Relaxed point defects in ScZr2N3 (Immm)

Each is one defect in a periodic cell, named by the atoms that it adds and removes. Nearby atoms may have rearranged, and its site needn't be the most stable one. Unless it was free, the lattice is the bulk crystal's, which may come from another functional.

O in place of one N atom (N26OSc9Zr18), relaxed in r2SCAN:
54
Lattice="-9.654 0 0 4.827 -6.8254 -4.8407 -4.827 -6.8254 4.8407" pbc="T T T"
Sc 1.609 -6.825 -4.83
O -3.218 -6.825 -3.266
N -0.02 -6.825 -3.25
N 3.238 -6.825 -3.25
Zr -8.045 -11.365 -1.6
Zr -4.831 -11.364 -1.589
Zr -1.605 -11.364 -1.589
N -8.045 -9.089 -1.584
N -4.818 -9.081 -1.6
N -1.618 -9.081 -1.6
Zr -8.045 -6.825 -1.612
Zr -4.868 -6.825 -1.554
Zr -1.568 -6.825 -1.554
N -8.045 -4.561 -1.584
N -4.818 -4.57 -1.6
N -1.618 -4.57 -1.6
Zr -8.045 -2.286 -1.6
Zr -4.831 -2.287 -1.589
Zr -1.605 -2.287 -1.589
N -9.641 -11.391 0.013
N -6.449 -11.391 0.013
N -3.218 -11.384 -0.007
Sc -6.43 -9.11 -0.007
Sc -3.218 -9.104 0.004
Sc -0.006 -9.11 -0.007
N -6.433 -6.825 -0.001
N -3.218 -6.825 -0.016
N -0.003 -6.825 -0.001
Sc -6.43 -4.541 -0.007
Sc -3.218 -4.546 0.004
Sc -0.006 -4.541 -0.007
N -9.641 -2.26 0.013
N -6.449 -2.26 0.013
N -3.218 -2.267 -0.007
Zr -4.82 -11.367 1.597
Zr -1.616 -11.367 1.597
Zr -8.045 -11.296 1.596
N -8.045 -9.095 1.588
N -4.832 -9.089 1.592
N -1.604 -9.089 1.592
Zr -8.045 -6.825 1.598
Zr -4.808 -6.825 1.597
Zr -1.628 -6.825 1.597
N -8.045 -4.556 1.588
N -4.832 -4.561 1.592
N -1.604 -4.561 1.592
Zr -8.045 -2.355 1.596
Zr -4.82 -2.284 1.597
Zr -1.616 -2.284 1.597
N -9.654 -6.825 3.249
N -6.436 -6.825 3.249
N -12.872 -6.825 3.274
Sc -11.225 -6.825 4.797
Sc -4.865 -6.825 4.797

One Sc vacancy (N27Sc8Zr18), relaxed in r2SCAN:
53
Lattice="-9.654 0 0 4.827 -6.8254 -4.8407 -4.827 -6.8254 4.8407" pbc="T T T"
N 0 -6.825 -3.256
N -6.506 -6.825 -3.151
N -3.148 -6.825 -3.151
Zr 0 -4.553 -3.229
Zr -4.827 -6.825 -1.657
Zr -8.086 -11.416 -1.561
Zr -1.568 -11.416 -1.561
N -8.041 -9.107 -1.606
N -4.827 -9.097 -1.597
N -1.613 -9.107 -1.606
Zr -8.075 -6.825 -1.579
Zr -1.579 -6.825 -1.579
N -4.827 -4.554 -1.597
N -8.041 -4.544 -1.606
N -1.613 -4.544 -1.606
Zr -4.827 -2.273 -1.612
Zr -8.086 -2.234 -1.561
Zr -1.568 -2.234 -1.561
N -6.426 -11.384 0
N -3.228 -11.384 0
N 0 -11.281 0
Sc -6.444 -9.096 0
Sc -3.21 -9.096 0
Sc 0 -9.08 0
N -6.413 -6.825 0
N -3.241 -6.825 0
N 0 -6.825 0
Sc -6.444 -4.555 0
Sc -3.21 -4.555 0
Sc 0 -4.571 0
N 0 -2.37 0
N -6.426 -2.267 0
N -3.228 -2.267 0
Sc -6.477 0 0
Sc -3.177 0 0
Zr -8.086 -11.416 1.561
Zr -1.568 -11.416 1.561
N -8.041 -9.107 1.606
N -4.827 -9.097 1.597
N -1.613 -9.107 1.606
Zr -8.075 -6.825 1.579
Zr -1.579 -6.825 1.579
N -4.827 -4.554 1.597
N -8.041 -4.544 1.606
N -1.613 -4.544 1.606
Zr -4.827 -2.273 1.612
Zr -8.086 -2.234 1.561
Zr -1.568 -2.234 1.561
Zr -4.827 -6.825 1.657
N -6.506 -6.825 3.151
N -3.148 -6.825 3.151
Zr -9.654 -4.553 3.229
N -9.654 -6.825 3.256

One N vacancy (N26Sc9Zr18), relaxed in r2SCAN:
53
Lattice="-9.654 0 0 4.827 -6.8254 -4.8407 -4.827 -6.8254 4.8407" pbc="T T T"
Sc 1.609 -6.825 -4.819
N 0.001 -6.825 -3.251
N 3.217 -6.825 -3.251
Zr -8.045 -11.374 -1.584
Zr -4.835 -11.353 -1.587
Zr -1.601 -11.353 -1.587
N -8.045 -9.091 -1.594
N -4.83 -9.092 -1.59
N -1.606 -9.092 -1.59
Zr -4.868 -6.825 -1.563
Zr -1.568 -6.825 -1.563
Zr 1.609 -6.825 -1.615
N -8.045 -4.56 -1.594
N -4.83 -4.559 -1.59
N -1.606 -4.559 -1.59
Zr -8.045 -2.277 -1.584
Zr -4.835 -2.298 -1.587
Zr -1.601 -2.298 -1.587
N -9.648 -11.382 0.006
N -6.442 -11.382 0.006
N -3.218 -11.377 -0.004
Sc -6.426 -9.11 -0.01
Sc -3.218 -9.097 -0.009
Sc -0.01 -9.11 -0.01
N -9.653 -6.825 0.009
N -6.437 -6.825 0.009
N -3.218 -6.825 -0.002
Sc -3.218 -4.554 -0.009
Sc -6.426 -4.541 -0.01
Sc -0.01 -4.541 -0.01
N -9.648 -2.269 0.006
N -6.442 -2.269 0.006
N -3.218 -2.273 -0.004
Zr -4.838 -11.378 1.595
Zr -1.598 -11.378 1.595
Zr -8.045 -11.293 1.593
N -8.045 -9.087 1.597
N -4.83 -9.092 1.595
N -1.606 -9.092 1.595
Zr -8.045 -6.825 1.607
Zr -4.803 -6.825 1.594
Zr -1.633 -6.825 1.594
N -8.045 -4.563 1.597
N -4.83 -4.559 1.595
N -1.606 -4.559 1.595
Zr -8.045 -2.358 1.593
Zr -4.838 -2.273 1.595
Zr -1.598 -2.273 1.595
N -9.65 -6.825 3.241
N -6.44 -6.825 3.241
N -12.872 -6.825 3.258
Sc -11.197 -6.825 4.775
Sc -4.893 -6.825 4.775
